Relaxed surfaces of Ti3Al2Cu4 (Cmcm)

Miller indices refer to the conventional cell with roughly a = 14.9 Å, b = 8.6 Å, c = 7.9 Å. A slab's termination, or an adsorbate's site, needn't be the most stable one. Unless it was free, the lattice is the bulk crystal's, which may come from another functional.

A (001) slab (16 Al, 32 Cu and 24 Ti atoms, net moment 31.5 μB), relaxed in RPBE with the first 36 atoms held:
72
Lattice="8.7137 0 0 -4.3434 7.554 0 0 0 29.4205" pbc="T T F"
Al 0.743 1.285 5.913
Cu 7.255 0.042 6.129
Cu -3.58 6.31 6.129
Cu 5.087 1.234 6.187
Cu 2.887 2.507 6.178
Cu 0.734 3.753 6.178
Cu 5.078 3.819 6.195
Cu -1.466 5.025 6.187
Cu 0.78 6.306 6.195
Ti 2.881 0.007 7.645
Ti -1.43 2.501 7.645
Ti 2.91 5.03 7.588
Al 0.022 0.039 8.128
Al 4.358 2.508 8.174
Al 0.002 5.028 8.174
Ti 5.796 5.046 8.549
Ti 1.486 7.54 8.549
Ti 1.444 2.496 8.598
Cu 3.615 1.21 10.148
Cu 7.959 1.267 10.148
Cu 5.846 2.504 10.148
Cu -0.753 3.738 10.148
Cu 3.61 3.768 10.148
Cu 1.467 5.008 10.148
Al 3.571 6.172 10.148
Cu -0.743 6.316 10.148
Cu -2.869 7.531 10.148
Ti 1.456 2.517 11.621
Ti 5.799 0.001 11.678
Ti -2.889 5.028 11.678
Al 0 0 12.172
Al 4.359 2.52 12.172
Al 0.012 5.035 12.172
Ti 7.26 2.526 12.667
Ti 2.914 5.037 12.724
Ti -1.428 7.553 12.667
Cu 7.238 0.025 14.19
Cu 5.115 1.24 14.191
Al 0.8 1.383 14.195
Cu 2.901 2.546 14.187
Cu 0.761 3.784 14.187
Cu 5.125 3.817 14.187
Cu -1.475 5.052 14.191
Cu -3.586 6.287 14.19
Cu 0.754 6.346 14.187
Ti 7.258 2.527 15.729
Ti 2.915 5.038 15.666
Ti -1.427 7.552 15.729
Al 4.35 2.531 16.201
Al 0.026 5.033 16.201
Al 4.365 7.545 16.203
Ti 5.79 0.005 16.725
Ti -2.882 5.022 16.725
Ti 1.454 2.513 16.791
Cu 3.615 1.222 18.226
Cu 5.824 2.495 18.232
Cu -0.742 3.743 18.226
Cu -0.74 6.292 18.232
Cu 7.969 1.245 18.25
Cu 3.619 3.77 18.255
Cu 1.464 5.016 18.255
Al 3.596 6.215 18.278
Cu -2.893 7.529 18.25
Ti 1.456 2.516 19.672
Ti 5.802 5.009 19.692
Ti 1.451 7.527 19.692
Al 4.352 2.488 20.407
Al -0.012 5.013 20.407
Ti 7.247 2.51 20.463
Ti -1.437 7.534 20.463
Al 4.367 7.548 20.494
Ti 2.881 4.98 20.62

A (001) slab with Cl added as an adsorbate (16 Al, 1 Cl, 32 Cu and 24 Ti atoms, net moment 30.3 μB), relaxed in RPBE with the first 36 atoms held:
73
Lattice="8.7137 0 0 -4.3434 7.554 0 0 0 29.4205" pbc="T T F"
Al 0.743 1.285 5.913
Cu 7.255 0.042 6.129
Cu -3.58 6.31 6.129
Cu 5.087 1.234 6.187
Cu 2.887 2.507 6.178
Cu 0.734 3.753 6.178
Cu 5.078 3.819 6.195
Cu -1.466 5.025 6.187
Cu 0.78 6.306 6.195
Ti 2.881 0.007 7.645
Ti -1.43 2.501 7.645
Ti 2.91 5.03 7.588
Al 0.022 0.039 8.128
Al 4.358 2.508 8.174
Al 0.002 5.028 8.174
Ti 5.796 5.046 8.549
Ti 1.486 7.54 8.549
Ti 1.444 2.496 8.598
Cu 3.615 1.21 10.148
Cu 7.959 1.267 10.148
Cu 5.846 2.504 10.148
Cu -0.753 3.738 10.148
Cu 3.61 3.768 10.148
Cu 1.467 5.008 10.148
Al 3.571 6.172 10.148
Cu -0.743 6.316 10.148
Cu -2.869 7.531 10.148
Ti 1.456 2.517 11.621
Ti 5.799 0.001 11.678
Ti -2.889 5.028 11.678
Al 0 0 12.172
Al 4.359 2.52 12.172
Al 0.012 5.035 12.172
Ti 7.26 2.526 12.667
Ti 2.914 5.037 12.724
Ti -1.428 7.553 12.667
Cu 7.238 0.024 14.191
Cu 5.116 1.239 14.188
Al 0.799 1.38 14.197
Cu 2.9 2.546 14.184
Cu 0.761 3.783 14.184
Cu 5.125 3.817 14.187
Cu -1.476 5.053 14.188
Cu -3.587 6.287 14.191
Cu 0.755 6.346 14.187
Ti 7.258 2.525 15.722
Ti 2.914 5.037 15.678
Ti -1.429 7.55 15.722
Al 4.349 2.534 16.198
Al 0.029 5.033 16.198
Al 4.359 7.535 16.209
Ti 5.795 0.008 16.732
Ti -2.882 5.028 16.732
Ti 1.45 2.507 16.789
Cu 3.614 1.223 18.214
Cu 7.971 1.248 18.245
Cu 5.829 2.498 18.219
Cu -0.742 3.743 18.214
Cu -0.74 6.298 18.219
Cu -2.891 7.532 18.245
Cu 3.617 3.773 18.261
Cu 1.468 5.016 18.261
Al 3.592 6.209 18.314
Ti 1.453 2.512 19.656
Ti 5.828 5.012 19.673
Ti 1.439 7.551 19.673
Al 4.36 2.489 20.375
Al -0.015 5.021 20.375
Al 0.014 0.024 20.478
Ti 7.248 2.518 20.473
Ti -1.431 7.539 20.473
Ti 2.889 4.994 20.827
Cl 2.881 4.979 23.074

A (001) slab with Cl added as an adsorbate (16 Al, 1 Cl, 32 Cu and 24 Ti atoms, net moment 29.7 μB), relaxed in RPBE with the first 36 atoms held:
73
Lattice="8.7137 0 0 -4.3434 7.554 0 0 0 29.4205" pbc="T T F"
Al 0.743 1.285 5.913
Cu 7.255 0.042 6.129
Cu -3.58 6.31 6.129
Cu 5.087 1.234 6.187
Cu 2.887 2.507 6.178
Cu 0.734 3.753 6.178
Cu 5.078 3.819 6.195
Cu -1.466 5.025 6.187
Cu 0.78 6.306 6.195
Ti 2.881 0.007 7.645
Ti -1.43 2.501 7.645
Ti 2.91 5.03 7.588
Al 0.022 0.039 8.128
Al 4.358 2.508 8.174
Al 0.002 5.028 8.174
Ti 5.796 5.046 8.549
Ti 1.486 7.54 8.549
Ti 1.444 2.496 8.598
Cu 3.615 1.21 10.148
Cu 7.959 1.267 10.148
Cu 5.846 2.504 10.148
Cu -0.753 3.738 10.148
Cu 3.61 3.768 10.148
Cu 1.467 5.008 10.148
Al 3.571 6.172 10.148
Cu -0.743 6.316 10.148
Cu -2.869 7.531 10.148
Ti 1.456 2.517 11.621
Ti 5.799 0.001 11.678
Ti -2.889 5.028 11.678
Al 0 0 12.172
Al 4.359 2.52 12.172
Al 0.012 5.035 12.172
Ti 7.26 2.526 12.667
Ti 2.914 5.037 12.724
Ti -1.428 7.553 12.667
Cu 7.237 0.022 14.192
Cu 5.115 1.239 14.189
Al 0.799 1.381 14.195
Cu 2.9 2.545 14.183
Cu 0.762 3.784 14.183
Cu 5.126 3.817 14.184
Cu -1.475 5.055 14.187
Cu -3.588 6.285 14.188
Cu 0.755 6.345 14.189
Ti 7.252 2.52 15.7
Ti 2.912 5.041 15.667
Ti -1.421 7.551 15.709
Al 4.347 2.537 16.194
Al 0.035 5.03 16.197
Al 4.36 7.531 16.202
Ti 5.787 0.01 16.739
Ti -2.876 5.022 16.732
Ti 1.45 2.505 16.794
Cu 3.626 1.223 18.218
Cu 7.959 1.235 18.239
Cu 5.817 2.48 18.227
Cu -0.76 3.724 18.172
Cu -0.726 6.303 18.217
Cu -2.877 7.532 18.209
Cu 3.616 3.779 18.252
Cu 1.462 5.022 18.286
Al 3.578 6.225 18.314
Ti 1.464 2.522 19.672
Ti 5.788 5.018 19.695
Ti 1.469 7.53 19.869
Al -0.095 4.946 20.322
Al 0.102 0.049 20.435
Al 4.353 2.492 20.398
Ti 7.251 2.512 20.435
Ti -1.439 7.542 20.433
Ti 2.89 4.971 20.693
Cl 1.902 6.502 22.275
